Relaxed structures: Cmcm TaB(010) on Cmc21 ZrGeTe4(010)

12 cells of TaB(010) on 3 of ZrGeTe4(010), with [20-3] along [10-1]; the film is strained by +4.8% and +2.5% in the plane and −1.4% along its normal. The learned potential PET-MAD placed the film on the substrate, for up to three pairs of terminations. DFT then relaxed up to 6 Å on each side of the interface, with the rest of the substrate held and the rest of the film rigid, and the same atoms of each slab alone.

The strained slab of Cmcm TaB(010) alone (72 B and 72 Ta atoms), relaxed in r2SCAN+rVV10:
144
Lattice="3.9951 11.0912 0 -11.9854 0 0 0 0 24" pbc="T T F"
Ta -3.716 0.569 6.576
Ta -8.374 1.493 6.577
Ta -1.052 2.419 6.577
Ta -5.713 3.341 6.576
Ta -10.374 4.266 6.577
Ta -3.048 5.189 6.577
Ta -7.71 6.115 6.576
Ta -0.385 7.039 6.577
Ta -5.049 7.963 6.577
Ta 2.279 8.887 6.576
Ta -2.382 9.813 6.577
Ta -7.045 10.734 6.577
B -1.384 0.107 7.182
B -6.045 1.031 7.183
B -10.706 1.955 7.181
B -3.382 2.88 7.182
B -8.043 3.804 7.181
B -0.718 4.728 7.182
B -5.38 5.652 7.181
B 1.945 6.577 7.182
B -2.716 7.501 7.18
B -7.377 8.425 7.183
B -0.052 9.35 7.181
B -4.714 10.274 7.181
B -7.376 0.107 8.269
B -0.053 1.031 8.268
B -4.714 1.956 8.269
B -9.374 2.88 8.268
B -2.05 3.804 8.27
B -6.711 4.728 8.268
B 0.614 5.653 8.269
B -4.048 6.577 8.267
B -8.709 7.501 8.269
B -1.384 8.426 8.268
B -6.046 9.35 8.27
B 1.28 10.274 8.267
Ta -9.707 0.57 8.94
Ta -2.383 1.493 8.94
Ta -7.044 2.418 8.941
Ta 0.281 3.342 8.941
Ta -4.381 4.267 8.94
Ta -9.041 5.191 8.94
Ta -1.717 6.115 8.94
Ta -6.378 7.039 8.941
Ta 0.947 7.964 8.94
Ta -3.714 8.887 8.94
Ta -8.376 9.812 8.941
Ta -1.051 10.736 8.941
Ta -7.377 0.107 10.775
Ta -0.052 1.031 10.775
Ta -4.713 1.956 10.775
Ta -9.374 2.88 10.775
Ta -2.05 3.804 10.775
Ta -6.711 4.729 10.775
Ta 0.614 5.653 10.775
Ta -4.047 6.577 10.775
Ta -8.708 7.501 10.775
Ta -1.384 8.425 10.775
Ta -6.045 9.35 10.775
Ta 1.28 10.274 10.775
B -9.707 0.569 11.471
B -2.383 1.493 11.471
B -7.044 2.417 11.471
B 0.28 3.342 11.471
B -4.381 4.266 11.471
B -9.042 5.19 11.471
B -1.717 6.114 11.471
B -6.378 7.039 11.471
B 0.946 7.963 11.471
B -3.715 8.887 11.471
B -8.376 9.811 11.471
B -1.051 10.736 11.471
B -3.714 0.57 12.532
B -8.375 1.494 12.532
B -1.051 2.419 12.532
B -5.712 3.343 12.532
B -10.373 4.267 12.532
B -3.048 5.191 12.532
B -7.709 6.116 12.532
B -0.385 7.04 12.532
B -5.046 7.964 12.532
B 2.279 8.888 12.532
B -2.382 9.813 12.532
B -7.043 10.737 12.532
Ta -1.383 0.108 13.219
Ta -6.044 1.032 13.219
Ta -10.705 1.956 13.219
Ta -3.38 2.881 13.219
Ta -8.041 3.805 13.219
Ta -0.717 4.729 13.219
Ta -5.378 5.654 13.219
Ta 1.946 6.578 13.219
Ta -2.715 7.502 13.219
Ta -7.376 8.426 13.219
Ta -0.051 9.351 13.219
Ta -4.712 10.275 13.219
Ta -3.714 0.566 15.033
Ta -8.374 1.491 15.033
Ta -1.05 2.415 15.033
Ta -5.711 3.339 15.033
Ta -10.372 4.263 15.033
Ta -3.048 5.188 15.033
Ta -7.709 6.112 15.033
Ta -0.384 7.036 15.033
Ta -5.045 7.96 15.033
Ta 2.279 8.885 15.033
Ta -2.382 9.809 15.033
Ta -7.043 10.733 15.033
B -1.384 0.105 15.743
B -6.045 1.029 15.743
B -10.706 1.954 15.743
B -3.381 2.878 15.743
B -8.043 3.802 15.743
B -0.718 4.726 15.743
B -5.379 5.651 15.743
B 1.945 6.575 15.743
B -2.716 7.499 15.743
B -7.377 8.423 15.743
B -0.052 9.348 15.743
B -4.713 10.272 15.743
B -7.377 0.104 16.788
B -0.053 1.028 16.788
B -4.714 1.953 16.788
B -9.375 2.877 16.788
B -2.05 3.801 16.788
B -6.711 4.726 16.788
B 0.613 5.65 16.788
B -4.048 6.574 16.788
B -8.709 7.498 16.788
B -1.384 8.423 16.788
B -6.045 9.347 16.788
B 1.279 10.271 16.788
Ta -9.709 0.567 17.422
Ta -2.385 1.491 17.422
Ta -7.046 2.416 17.422
Ta 0.279 3.34 17.422
Ta -4.382 4.264 17.422
Ta -9.043 5.188 17.422
Ta -1.719 6.113 17.422
Ta -6.38 7.037 17.422
Ta 0.945 7.961 17.422
Ta -3.716 8.886 17.422
Ta -8.377 9.81 17.422
Ta -1.053 10.734 17.422

The interface (72 B, 18 Ge, 72 Ta, 72 Te and 18 Zr atoms), relaxed in r2SCAN+rVV10:
252
Lattice="3.9951 11.0912 0 -11.9854 0 0 0 0 50.4" pbc="T T F"
Te -7.984 10.726 6.895
Te -3.989 10.726 6.895
Te 0.006 10.726 6.895
Te -7.988 2.08 8.132
Te -3.993 2.08 8.132
Te 0.002 2.08 8.132
Te -5.997 8.044 8.489
Te -2.002 8.044 8.489
Te 1.993 8.044 8.489
Zr -9.986 0.023 9.015
Zr -5.991 0.023 9.015
Zr -1.996 0.023 9.015
Te -9.989 4.697 10.134
Te -5.994 4.697 10.134
Te -1.999 4.697 10.134
Ge -7.992 7.691 10.25
Ge -3.997 7.691 10.25
Ge -0.002 7.691 10.25
Ge -9.988 2.131 10.934
Ge -5.993 2.131 10.934
Ge -1.998 2.131 10.934
Te -7.987 10.258 11.053
Te -3.992 10.258 11.053
Te 0.003 10.258 11.053
Zr -7.99 5.552 12.16
Zr -3.995 5.552 12.16
Zr 0 5.552 12.16
Te -7.99 2.52 12.678
Te -3.995 2.52 12.678
Te 0 2.52 12.678
Te -5.993 7.613 13.01
Te -1.998 7.613 13.01
Te 1.998 7.613 13.01
Te -9.988 5.219 14.344
Te -5.993 5.219 14.344
Te -1.998 5.219 14.344
Te -5.993 10.764 14.936
Te -1.998 10.764 14.936
Te 1.998 10.764 14.936
Te -9.988 2.068 16.27
Te -5.993 2.068 16.27
Te -1.998 2.068 16.27
Te -7.99 8.065 16.602
Te -3.995 8.065 16.602
Te 0 8.065 16.602
Zr -7.99 0.006 17.12
Zr -3.995 0.006 17.12
Zr 0 0.006 17.12
Te -7.99 4.695 18.254
Te -3.995 4.695 18.254
Te 0 4.695 18.254
Ge -5.993 7.665 18.353
Ge -1.998 7.665 18.353
Ge 1.998 7.665 18.353
Ge -7.99 2.119 19.055
Ge -3.995 2.119 19.055
Ge 0 2.119 19.055
Te -5.993 10.241 19.154
Te -1.998 10.241 19.154
Te 1.998 10.241 19.154
Zr -5.993 5.552 20.288
Zr -1.998 5.552 20.288
Zr 1.998 5.552 20.288
Te -9.988 2.52 20.806
Te -5.993 2.52 20.806
Te -1.998 2.52 20.806
Te -7.99 7.613 21.138
Te -3.995 7.613 21.138
Te 0 7.613 21.138
Te -7.99 5.219 22.471
Te -3.995 5.219 22.471
Te 0 5.219 22.471
Te -7.99 10.764 23.064
Te -3.995 10.764 23.064
Te 0 10.764 23.064
Te -7.99 2.068 24.397
Te -3.995 2.068 24.397
Te 0 2.068 24.397
Te -5.993 8.065 24.73
Te -1.998 8.065 24.73
Te 1.998 8.065 24.73
Zr -6.01 11.078 25.209
Zr -1.996 11.083 25.226
Zr 2.009 11.088 25.22
Te -1.974 4.795 26.422
Te -6.027 4.739 26.495
Te -9.941 4.787 26.476
Ge -7.983 7.718 26.549
Ge -3.988 7.682 26.542
Ge -0.001 7.748 26.518
Ge -10.054 2.145 27.032
Ge -1.97 2.174 27.008
Ge -5.979 2.107 27.104
Te -4.011 10.263 27.235
Te -7.982 10.294 27.275
Te 0.008 10.296 27.266
Zr -4.023 5.534 28.487
Zr 0.054 5.67 28.47
Zr -7.969 5.56 28.606
Te -8.075 2.244 28.808
Te -3.904 2.402 28.817
Te -0.058 2.449 28.832
Te -2.079 7.707 29.061
Te 2.056 7.704 29.384
Te -5.891 7.496 29.563
Te -6.115 4.055 30.46
Te -9.93 4.446 30.485
Te -1.798 4.879 30.595
B -10.913 0.869 32.345
B -3.599 1.811 32.337
B -0.904 3.616 32.328
B -2.933 6.495 32.304
B -7.609 7.409 32.26
B -0.267 8.342 32.315
B -4.925 9.274 32.309
B 2.399 10.175 32.295
B -2.252 11.072 32.318
B -8.266 2.689 32.358
B -5.537 4.707 32.428
B 1.707 5.587 32.359
Ta 2.058 7.895 32.578
Ta -8.591 0.431 32.75
Ta -5.943 2.249 32.721
Ta -7.93 5.101 32.654
Ta -5.261 7.016 32.657
Ta -2.587 8.786 32.696
Ta -7.263 9.703 32.741
Ta 0.064 10.616 32.736
Ta -1.268 1.329 32.761
Ta -10.59 3.119 32.793
Ta -3.287 4.093 32.837
Ta -0.58 6.073 32.82
Ta -8.265 2.751 34.644
Ta -0.956 3.676 34.623
Ta -5.584 4.605 34.626
Ta 1.71 5.518 34.605
Ta -2.918 6.449 34.617
Ta -7.593 7.388 34.606
Ta -0.274 8.309 34.637
Ta -4.926 9.234 34.635
Ta 2.393 10.148 34.631
Ta -2.271 11.064 34.643
Ta -10.932 0.887 34.659
Ta -3.6 1.821 34.656
B -7.93 5.071 35.224
B -5.264 6.917 35.225
B 2.06 7.835 35.246
B -2.602 8.761 35.242
B -7.264 9.677 35.249
B -8.594 0.444 35.254
B -1.273 1.361 35.256
B -5.93 2.296 35.251
B -10.595 3.218 35.26
B -3.268 4.142 35.262
B -0.602 5.987 35.265
B 0.061 10.606 35.253
B -2.597 0.438 36.392
B -7.262 1.364 36.389
B 0.054 2.292 36.393
B -4.61 3.216 36.396
B -9.27 4.145 36.375
B -1.934 5.064 36.387
B -6.6 5.994 36.37
B 0.736 6.913 36.382
B -3.933 7.835 36.375
B -8.596 8.756 36.375
B -1.269 9.685 36.391
B -5.928 10.605 36.396
Ta -4.934 0.904 37.077
Ta -9.595 1.833 37.075
Ta -2.268 2.753 37.079
Ta -6.937 3.686 37.07
Ta 0.397 4.604 37.079
Ta -4.271 5.532 37.075
Ta -8.923 6.449 37.064
Ta -1.605 7.376 37.07
Ta -6.263 8.29 37.065
Ta 1.065 9.216 37.077
Ta -3.604 10.144 37.08
Ta 3.724 11.064 37.08
Ta -2.603 0.443 38.867
Ta -7.264 1.367 38.867
Ta 0.06 2.291 38.867
Ta -4.601 3.215 38.867
Ta -9.262 4.14 38.867
Ta -1.938 5.064 38.867
Ta -6.599 5.988 38.867
Ta 0.726 6.912 38.867
Ta -3.935 7.837 38.867
Ta -8.596 8.761 38.867
Ta -1.272 9.685 38.867
Ta -5.933 10.609 38.867
B -4.934 0.904 39.551
B -9.595 1.828 39.551
B -2.27 2.752 39.551
B -6.931 3.676 39.551
B 0.393 4.601 39.551
B -4.268 5.525 39.551
B -8.929 6.449 39.551
B -1.604 7.373 39.551
B -6.265 8.298 39.551
B 1.059 9.222 39.551
B -3.602 10.146 39.551
B 3.722 11.071 39.551
B -10.926 0.904 40.658
B -3.601 1.828 40.658
B -8.262 2.752 40.658
B -0.938 3.677 40.658
B -5.599 4.601 40.658
B 1.725 5.525 40.658
B -2.936 6.449 40.658
B -7.597 7.374 40.658
B -0.272 8.298 40.658
B -4.933 9.222 40.658
B 2.391 10.146 40.658
B -2.27 11.071 40.658
Ta -8.593 0.44 41.288
Ta -1.269 1.364 41.288
Ta -5.93 2.289 41.288
Ta -10.591 3.213 41.288
Ta -3.266 4.137 41.288
Ta -7.927 5.061 41.288
Ta -0.603 5.986 41.288
Ta -5.264 6.91 41.288
Ta 2.06 7.834 41.288
Ta -2.601 8.758 41.288
Ta -7.262 9.683 41.288
Ta 0.063 10.607 41.288
Ta -10.925 0.905 43.191
Ta -3.601 1.829 43.191
Ta -8.262 2.753 43.191
Ta -0.937 3.678 43.191
Ta -5.598 4.602 43.191
Ta 1.726 5.526 43.191
Ta -2.935 6.451 43.191
Ta -7.596 7.375 43.191
Ta -0.271 8.299 43.191
Ta -4.933 9.223 43.191
Ta 2.392 10.148 43.191
Ta -2.269 11.072 43.191
B -8.596 0.442 43.543
B -1.271 1.366 43.543
B -5.932 2.29 43.543
B -10.593 3.215 43.543
B -3.269 4.139 43.543
B -7.93 5.063 43.543
B -0.605 5.987 43.543
B -5.266 6.912 43.543
B 2.058 7.836 43.543
B -2.603 8.76 43.543
B -7.264 9.684 43.543
B 0.061 10.609 43.543

The strained slab of Cmcm TaB(010) alone (72 B and 72 Ta atoms), relaxed in r2SCAN+rVV10:
144
Lattice="3.9951 11.0912 0 -11.9854 0 0 0 0 25.6" pbc="T T F"
B -10.926 0.901 7.151
B -3.601 1.825 7.151
B -8.262 2.75 7.151
B -0.938 3.674 7.151
B -5.599 4.598 7.151
B 1.726 5.522 7.151
B -2.935 6.447 7.151
B -7.596 7.371 7.151
B -0.272 8.295 7.151
B -4.933 9.22 7.151
B 2.392 10.144 7.151
B -2.27 11.068 7.151
Ta -8.595 0.439 7.576
Ta -1.271 1.363 7.576
Ta -5.932 2.287 7.576
Ta -10.593 3.212 7.576
Ta -3.268 4.136 7.576
Ta -7.929 5.06 7.576
Ta -0.605 5.985 7.576
Ta -5.266 6.909 7.576
Ta 2.059 7.833 7.576
Ta -2.602 8.757 7.576
Ta -7.263 9.682 7.576
Ta 0.061 10.606 7.576
Ta -10.926 0.901 9.468
Ta -3.601 1.826 9.468
Ta -8.262 2.75 9.468
Ta -0.938 3.674 9.468
Ta -5.599 4.598 9.468
Ta 1.726 5.523 9.468
Ta -2.935 6.447 9.468
Ta -7.596 7.371 9.468
Ta -0.272 8.296 9.468
Ta -4.933 9.22 9.468
Ta 2.392 10.144 9.468
Ta -2.269 11.068 9.468
B -8.595 0.439 10.074
B -1.271 1.363 10.074
B -5.932 2.288 10.074
B -10.593 3.212 10.074
B -3.268 4.136 10.074
B -7.929 5.061 10.074
B -0.605 5.985 10.074
B -5.266 6.909 10.074
B 2.059 7.833 10.074
B -2.602 8.758 10.074
B -7.263 9.682 10.074
B 0.061 10.606 10.074
B -2.602 0.439 11.222
B -7.263 1.363 11.222
B 0.061 2.288 11.222
B -4.6 3.212 11.222
B -9.261 4.136 11.222
B -1.937 5.06 11.222
B -6.598 5.985 11.222
B 0.727 6.909 11.222
B -3.934 7.833 11.222
B -8.595 8.758 11.222
B -1.271 9.682 11.222
B -5.932 10.606 11.222
Ta -4.933 0.901 11.903
Ta -9.594 1.825 11.903
Ta -2.269 2.75 11.903
Ta -6.93 3.674 11.903
Ta 0.394 4.598 11.903
Ta -4.267 5.522 11.903
Ta -8.928 6.447 11.903
Ta -1.603 7.371 11.903
Ta -6.264 8.295 11.903
Ta 1.06 9.22 11.903
Ta -3.601 10.144 11.903
Ta 3.723 11.068 11.903
Ta -2.603 0.44 13.7
Ta -7.264 1.364 13.7
Ta 0.061 2.288 13.7
Ta -4.6 3.212 13.7
Ta -9.261 4.137 13.7
Ta -1.937 5.061 13.7
Ta -6.598 5.985 13.7
Ta 0.726 6.91 13.7
Ta -3.934 7.834 13.7
Ta -8.595 8.758 13.7
Ta -1.271 9.682 13.7
Ta -5.932 10.607 13.7
B -4.933 0.901 14.384
B -9.594 1.825 14.384
B -2.269 2.749 14.384
B -6.931 3.674 14.384
B 0.394 4.598 14.384
B -4.267 5.522 14.384
B -8.928 6.446 14.384
B -1.604 7.371 14.384
B -6.265 8.295 14.384
B 1.06 9.219 14.384
B -3.601 10.143 14.384
B 3.723 11.068 14.384
B -10.925 0.901 15.491
B -3.601 1.825 15.491
B -8.262 2.749 15.491
B -0.937 3.674 15.491
B -5.598 4.598 15.491
B 1.726 5.522 15.491
B -2.935 6.447 15.491
B -7.596 7.371 15.491
B -0.271 8.295 15.491
B -4.933 9.219 15.491
B 2.392 10.144 15.491
B -2.269 11.068 15.491
Ta -8.593 0.437 16.121
Ta -1.268 1.361 16.121
Ta -5.929 2.286 16.121
Ta -10.59 3.21 16.121
Ta -3.266 4.134 16.121
Ta -7.927 5.059 16.121
Ta -0.602 5.983 16.121
Ta -5.263 6.907 16.121
Ta 2.061 7.831 16.121
Ta -2.6 8.756 16.121
Ta -7.261 9.68 16.121
Ta 0.064 10.604 16.121
Ta -10.925 0.902 18.024
Ta -3.6 1.826 18.024
Ta -8.261 2.751 18.024
Ta -0.937 3.675 18.024
Ta -5.598 4.599 18.024
Ta 1.727 5.523 18.024
Ta -2.934 6.448 18.024
Ta -7.595 7.372 18.024
Ta -0.271 8.296 18.024
Ta -4.932 9.22 18.024
Ta 2.393 10.145 18.024
Ta -2.268 11.069 18.024
B -8.595 0.439 18.376
B -1.27 1.363 18.376
B -5.931 2.288 18.376
B -10.592 3.212 18.376
B -3.268 4.136 18.376
B -7.929 5.06 18.376
B -0.605 5.985 18.376
B -5.266 6.909 18.376
B 2.059 7.833 18.376
B -2.602 8.757 18.376
B -7.263 9.682 18.376
B 0.061 10.606 18.376
